Relaxed structures: P-1 Fe3Al2Si3(001) on R-3m KHoS2(0001)

3 cells of Fe3Al2Si3(001) on 6 of KHoS2(0001), with [110] along [1-100]; the film is strained by +1.4% and −2.5% in the plane and +0.5% along its normal. The learned potential PET-MAD placed the film on the substrate, for up to three pairs of terminations. DFT then relaxed up to 6 Å on each side of the interface, with the rest of the substrate held and the rest of the film rigid, and the same atoms of each slab alone.

The interface (48 Al, 72 Fe, 18 Ho, 18 K, 36 S and 72 Si atoms), relaxed in r2SCAN+rVV10:
264
Lattice="-5.9993 -3.4637 0 5.9993 -10.3911 0 0 0 64" pbc="T T F"
K 1.975 -10.406 6.752
K -0.024 -6.943 6.752
K -2.024 -3.479 6.752
S 0.002 -11.543 8.637
S -1.997 -8.079 8.637
S 1.994 -8.084 8.602
S -3.997 -4.615 8.637
S -0.006 -4.621 8.602
S -2.006 -1.157 8.602
Ho -0.021 -9.248 10.133
Ho 4.013 -9.231 10.09
Ho -2.02 -5.784 10.133
Ho 2.013 -5.767 10.09
Ho -4.02 -2.32 10.133
Ho 0.013 -2.304 10.09
S 2.014 -10.381 11.611
S 0.014 -6.918 11.611
S 3.984 -6.935 11.613
S -1.986 -3.454 11.611
S 1.985 -3.471 11.613
S -0.015 -0.007 11.613
K 0 -11.546 13.746
K -2 -8.082 13.746
K 2 -8.082 13.746
K -4 -4.618 13.746
K 0 -4.618 13.746
K -2 -1.155 13.746
S 0 -9.237 15.907
S 4 -9.237 15.907
S -2 -5.773 15.907
S 2 -5.773 15.907
S -4 -2.309 15.907
S 0 -2.309 15.907
Ho 2 -10.391 17.383
Ho 0 -6.927 17.383
Ho 4 -6.927 17.383
Ho -2 -3.464 17.383
Ho 2 -3.464 17.383
Ho 0 0 17.383
S 0 -11.546 18.858
S -2 -8.082 18.858
S 2 -8.082 18.858
S -4 -4.618 18.858
S 0 -4.618 18.858
S -2 -1.155 18.858
K 0 -9.237 21.018
K 4 -9.237 21.018
K -2 -5.773 21.018
K 2 -5.773 21.018
K -4 -2.309 21.018
K 0 -2.309 21.018
S -0.003 -13.82 23.106
S 1.984 -10.315 23.158
S -1.989 -3.479 23.166
S 0 -6.886 23.339
S 3.94 -6.837 23.267
S 1.979 -3.541 23.274
Ho 3.991 -11.525 24.624
Ho -4.043 -4.591 24.591
Ho 0.023 -11.53 24.66
Ho 2.019 -8.115 24.721
Ho -1.987 -8.031 24.765
Ho -0.084 -4.556 24.817
S 4.074 -9.197 26.014
S 2.009 -12.678 26.099
S -0.078 -2.241 26.057
S 0.044 -9.27 26.162
S -2.119 -5.708 26.158
S 1.923 -5.657 26.732
K 2.467 -10.187 28.088
K -0.741 -7.331 28.224
K -4.411 -4.693 28.159
Al 1.826 -5.29 29.114
Al -0.303 -11.136 29.808
Al -2.117 -2.845 29.843
Fe -2.182 -9.792 30.208
Fe -0.06 -4.049 30.211
Fe 1.834 -12.131 30.297
Si 1.923 -7.414 30.62
Si -0.074 -13.374 30.701
Si -2.028 -5.181 30.661
Fe -0.158 -6.38 31.344
Fe 3.807 -8.698 31.359
Fe -4.133 -4.069 31.392
Al -2.28 -7.833 31.462
Al 1.738 -10.154 31.561
Al -0.126 -2.131 31.584
Si -1.039 -10.321 32.145
Si 1.037 -4.6 32.099
Si -2.995 -2.24 32.185
Fe 2.594 -6.509 32.643
Fe -1.417 -4.182 32.646
Fe 0.587 -12.273 32.654
Si 4.483 -10.068 32.944
Si 0.493 -7.755 32.932
Si -3.495 -5.431 32.974
Si 2.675 -8.59 33.409
Si -1.315 -6.287 33.381
Si -5.322 -3.957 33.428
Fe 0.583 -9.802 33.791
Fe -3.402 -7.504 33.769
Fe -1.393 -1.72 33.8
Si 0.174 -3.635 34.231
Si 2.142 -11.696 34.268
Si -1.846 -9.39 34.254
Al -0.582 -11.89 34.746
Al 1.423 -6.122 34.744
Al -2.561 -3.803 34.753
Fe 3.329 -9.921 35.03
Fe -0.668 -7.61 35.02
Fe -4.664 -5.309 35.03
Si 1.179 -8.882 35.815
Si -2.82 -6.573 35.815
Si -0.821 -0.8 35.815
Fe -0.824 -9.923 36.219
Fe 1.176 -4.15 36.219
Fe -2.823 -1.841 36.219
Al 3.333 -7.893 36.31
Al -0.667 -5.584 36.31
Al -4.666 -3.275 36.31
Al 1.069 -11.26 36.908
Al 3.069 -5.488 36.908
Al -0.931 -3.178 36.908
Fe 5.226 -9.229 36.993
Fe 1.226 -6.92 36.993
Fe -2.773 -4.61 36.993
Si 3.225 -10.273 37.398
Si -0.775 -7.963 37.398
Si 1.225 -2.191 37.398
Fe 1.07 -9.233 38.197
Fe -2.929 -6.923 38.197
Fe -0.93 -1.151 38.197
Al -1.042 -10.735 38.469
Al 0.958 -4.962 38.469
Al -3.042 -2.652 38.469
Si 0.248 -13.219 38.978
Si 2.248 -7.446 38.978
Si -1.752 -5.137 38.978
Fe 3.806 -9.354 39.427
Fe -0.194 -7.045 39.427
Fe -4.193 -4.736 39.427
Si 1.687 -10.608 39.8
Si -2.313 -8.299 39.8
Si -0.313 -2.526 39.8
Si 3.912 -11.41 40.244
Si -0.087 -9.101 40.244
Si 1.913 -3.328 40.244
Fe 1.786 -12.662 40.617
Fe 3.786 -6.889 40.617
Fe -0.213 -4.58 40.617
Si -0.661 -12.256 41.07
Si 1.338 -6.483 41.07
Si -2.661 -4.174 41.07
Al 2.629 -8.968 41.576
Al -1.37 -6.659 41.576
Al -5.37 -4.35 41.576
Fe 0.518 -10.472 41.851
Fe 2.518 -4.699 41.851
Fe -1.482 -2.39 41.851
Si 2.366 -11.742 42.646
Si -1.633 -9.433 42.646
Si 0.366 -3.66 42.646
Fe 0.364 -12.783 43.051
Al 4.52 -10.753 43.142
Al 0.52 -8.444 43.142
Fe 2.363 -7.01 43.051
Al -3.479 -6.135 43.142
Fe -1.636 -4.701 43.051
Al 4.256 -8.348 43.74
Al 0.256 -6.039 43.74
Al -3.743 -3.729 43.74
Fe 2.414 -9.78 43.825
Fe -1.586 -7.471 43.825
Fe 0.414 -1.698 43.825
Si 0.412 -10.823 44.23
Si 2.412 -5.051 44.23
Si -1.587 -2.741 44.23
Fe 2.257 -12.093 45.029
Fe -1.742 -9.784 45.029
Fe 0.257 -4.011 45.029
Al 0.145 -13.595 45.3
Al 2.145 -7.822 45.3
Al -1.855 -5.513 45.3
Si 3.435 -10.306 45.809
Si -0.565 -7.997 45.809
Si -4.564 -5.688 45.809
Fe 0.993 -9.905 46.259
Fe -3.006 -7.596 46.259
Fe -1.006 -1.823 46.259
Si -1.126 -11.159 46.631
Si 0.874 -5.386 46.631
Si -3.125 -3.077 46.631
Si 1.1 -11.961 47.076
Si 3.1 -6.188 47.076
Si -0.9 -3.879 47.076
Fe 4.973 -9.749 47.449
Fe 0.974 -7.44 47.449
Fe -3.026 -5.13 47.449
Si 2.525 -9.343 47.902
Si -1.474 -7.034 47.902
Si 0.526 -1.261 47.902
Al -0.183 -9.519 48.407
Al 1.817 -3.746 48.407
Al -2.183 -1.437 48.407
Fe 3.705 -7.559 48.683
Fe -0.294 -5.25 48.683
Fe -4.294 -2.941 48.683
Si -0.446 -12.293 49.477
Si 1.554 -6.52 49.477
Si -2.446 -4.211 49.477
Fe 3.55 -9.87 49.882
Fe -0.449 -7.561 49.882
Fe -4.449 -5.252 49.882
Al 1.707 -11.304 49.973
Al -2.292 -8.995 49.973
Al -0.292 -3.222 49.973
Al 1.443 -8.899 50.572
Al -2.556 -6.59 50.572
Al -0.556 -0.817 50.572
Fe -0.399 -10.331 50.656
Fe 1.601 -4.558 50.656
Fe -2.399 -2.249 50.656
Si 3.599 -7.911 51.062
Si -0.4 -5.601 51.062
Si -4.4 -3.292 51.062
Fe -0.556 -12.642 51.855
Fe 1.443 -6.869 51.855
Fe -2.556 -4.56 51.855
Al 3.347 -10.673 52.131
Al -0.652 -8.364 52.131
Al 1.347 -2.591 52.131
Si 0.64 -10.864 52.606
Si 2.64 -5.091 52.606
Si -1.36 -2.782 52.606
Fe -1.824 -10.46 53.078
Fe 0.176 -4.687 53.078
Fe -3.823 -2.378 53.078
Si 2.065 -8.225 53.457
Si -1.935 -5.916 53.457
Si 0.065 -0.143 53.457
Si 4.272 -9.033 53.941
Si 0.273 -6.724 53.941
Si -3.727 -4.415 53.941
Fe 2.176 -10.306 54.227
Fe -1.824 -7.996 54.227
Fe 0.176 -2.224 54.227
Si -0.241 -9.938 54.701
Si 1.759 -4.165 54.701
Si -2.241 -1.856 54.701
Al 0.884 -12.394 55.335
Al 2.884 -6.621 55.335
Al -1.115 -4.312 55.335
Fe 4.914 -10.421 55.505
Fe 0.914 -8.111 55.505
Fe -3.085 -5.802 55.505
Si 2.816 -9.232 56.246
Si -1.184 -6.923 56.246
Si -5.183 -4.614 56.246
Fe 0.906 -10.444 56.583
Fe -3.093 -8.134 56.583
Fe -1.094 -2.361 56.583
Al 2.94 -11.561 57.047
Al -1.06 -9.252 57.047
Al 0.94 -3.479 57.047

The strained slab of P-1 Fe3Al2Si3(001) alone (48 Al, 72 Fe and 72 Si atoms), relaxed in r2SCAN+rVV10:
192
Lattice="-5.9993 -3.4637 0 5.9993 -10.3911 0 0 0 40.32" pbc="T T F"
Al -0.304 -11.029 6.499
Al 1.695 -5.256 6.499
Al -2.304 -2.947 6.499
Fe 1.79 -12.065 6.987
Fe -2.21 -9.756 6.987
Fe -0.21 -3.983 6.987
Si -0.105 -13.309 7.366
Si 1.895 -7.537 7.366
Si -2.105 -5.228 7.366
Fe 3.794 -8.667 8.081
Fe -0.206 -6.358 8.081
Fe -4.205 -4.048 8.081
Al 1.713 -10.125 8.277
Al -2.286 -7.815 8.277
Al -0.287 -2.042 8.277
Si -1.066 -10.305 8.88
Si 0.934 -4.532 8.88
Si -3.066 -2.222 8.88
Fe 0.528 -12.249 9.365
Fe 2.528 -6.476 9.365
Fe -1.471 -4.167 9.364
Si 4.436 -10.041 9.665
Si 0.436 -7.732 9.665
Si -3.563 -5.423 9.665
Si 2.628 -8.554 10.133
Si -1.371 -6.245 10.133
Si -5.371 -3.936 10.133
Fe 0.536 -9.779 10.518
Fe -3.464 -7.47 10.518
Fe -1.464 -1.697 10.518
Si 2.089 -11.674 10.978
Si -1.91 -9.365 10.978
Si 0.09 -3.592 10.978
Al -0.638 -11.864 11.467
Al 1.362 -6.091 11.467
Al -2.637 -3.782 11.467
Fe 3.271 -9.895 11.748
Fe -0.729 -7.586 11.748
Fe -4.728 -5.277 11.748
Si 1.114 -8.855 12.538
Si -2.886 -6.546 12.538
Si -0.886 -0.773 12.538
Fe -0.889 -9.896 12.943
Fe 1.111 -4.123 12.943
Fe -2.888 -1.814 12.943
Al 3.267 -7.867 13.034
Al -0.732 -5.558 13.034
Al -4.732 -3.249 13.034
Al 1.004 -11.234 13.632
Al 3.004 -5.461 13.632
Al -0.996 -3.152 13.632
Fe 5.161 -9.202 13.717
Fe 1.161 -6.893 13.717
Fe -2.838 -4.584 13.717
Si 3.16 -10.246 14.122
Si -0.84 -7.937 14.122
Si 1.16 -2.164 14.122
Fe 1.005 -9.206 14.921
Fe -2.995 -6.897 14.921
Fe -0.995 -1.124 14.921
Al -1.107 -10.708 15.192
Al 0.893 -4.935 15.192
Al -3.107 -2.626 15.192
Si 0.183 -13.193 15.702
Si 2.182 -7.42 15.702
Si -1.817 -5.111 15.702
Fe 3.741 -9.327 16.151
Fe -0.259 -7.018 16.151
Fe -4.258 -4.709 16.151
Si 1.622 -10.581 16.523
Si -2.378 -8.272 16.523
Si -0.378 -2.499 16.523
Si 3.847 -11.383 16.968
Si -0.152 -9.074 16.968
Si 1.848 -3.301 16.968
Fe 1.721 -12.635 17.341
Fe 3.721 -6.862 17.341
Fe -0.279 -4.553 17.341
Si -0.727 -12.229 17.794
Si 1.273 -6.457 17.794
Si -2.726 -4.147 17.794
Al 2.564 -8.942 18.299
Al -1.435 -6.632 18.299
Al -5.435 -4.323 18.299
Fe 0.453 -10.445 18.575
Fe 2.453 -4.673 18.575
Fe -1.547 -2.363 18.575
Si 2.301 -11.715 19.37
Si -1.698 -9.406 19.37
Si 0.301 -3.633 19.37
Fe 0.298 -12.756 19.774
Fe 2.298 -6.983 19.774
Fe -1.701 -4.674 19.774
Al 4.455 -10.727 19.865
Al 0.455 -8.418 19.865
Al -3.544 -6.109 19.865
Fe 2.348 -9.753 20.548
Al 4.191 -8.321 20.464
Fe -1.651 -7.444 20.548
Al 0.191 -6.012 20.464
Al -3.808 -3.703 20.464
Fe 0.349 -1.671 20.548
Si 0.347 -10.797 20.953
Si 2.347 -5.024 20.953
Si -1.653 -2.715 20.953
Fe 2.192 -12.066 21.752
Fe -1.808 -9.757 21.752
Fe 0.192 -3.984 21.752
Al 0.08 -13.568 22.024
Al 2.08 -7.795 22.024
Al -1.92 -5.486 22.024
Si 3.37 -10.28 22.533
Si -0.63 -7.971 22.533
Si -4.63 -5.662 22.533
Fe 0.928 -9.878 22.982
Fe -3.071 -7.569 22.982
Fe -1.071 -1.796 22.982
Si -1.191 -11.132 23.355
Si 0.809 -5.359 23.355
Si -3.191 -3.05 23.355
Si 1.035 -11.934 23.799
Si 3.035 -6.161 23.799
Si -0.965 -3.852 23.799
Fe 4.908 -9.722 24.173
Fe 0.909 -7.413 24.173
Fe -3.091 -5.104 24.173
Si 2.46 -9.317 24.626
Si -1.539 -7.008 24.626
Si 0.461 -1.235 24.626
Al -0.248 -9.492 25.131
Al 1.752 -3.72 25.131
Al -2.248 -1.411 25.131
Fe 3.64 -7.533 25.406
Fe -0.359 -5.223 25.406
Fe -4.359 -2.914 25.406
Si -0.511 -12.266 26.201
Si 1.489 -6.493 26.201
Si -2.511 -4.184 26.201
Fe 3.485 -9.843 26.606
Fe -0.514 -7.534 26.606
Fe -4.514 -5.225 26.606
Al 1.642 -11.278 26.697
Al -2.357 -8.969 26.697
Al -0.357 -3.196 26.697
Al 1.378 -8.872 27.295
Al -2.621 -6.563 27.295
Al -0.621 -0.79 27.295
Fe -0.464 -10.304 27.38
Fe 1.536 -4.531 27.38
Fe -2.464 -2.222 27.38
Si 3.534 -7.884 27.785
Si -0.465 -5.575 27.785
Si -4.465 -3.266 27.785
Fe -0.621 -12.615 28.579
Fe 1.378 -6.843 28.579
Fe -2.621 -4.534 28.579
Al 3.282 -10.647 28.854
Al -0.718 -8.338 28.854
Al 1.282 -2.565 28.854
Si 0.575 -10.838 29.33
Si 2.575 -5.065 29.33
Si -1.425 -2.756 29.33
Fe -1.889 -10.433 29.802
Fe 0.111 -4.66 29.802
Fe -3.888 -2.351 29.802
Si 2 -8.199 30.181
Si -2 -5.89 30.181
Si 0 -0.117 30.181
Si 4.207 -9.007 30.664
Si 0.208 -6.698 30.664
Si -3.792 -4.389 30.664
Fe 2.111 -10.279 30.95
Fe -1.889 -7.97 30.95
Fe 0.111 -2.197 30.95
Si -0.306 -9.912 31.425
Si 1.693 -4.139 31.425
Si -2.306 -1.829 31.425
Al 0.819 -12.367 32.059
Al 2.819 -6.595 32.059
Al -1.181 -4.285 32.059
Fe 4.849 -10.394 32.228
Fe 0.849 -8.085 32.228
Fe -3.15 -5.776 32.228
Si 2.75 -9.205 32.97
Si -1.249 -6.896 32.97
Si -5.249 -4.587 32.97
Fe 0.841 -10.417 33.307
Fe -3.159 -8.108 33.307
Fe -1.159 -2.335 33.307
Al 2.875 -11.535 33.771
Al -1.125 -9.226 33.771
Al 0.875 -3.453 33.771
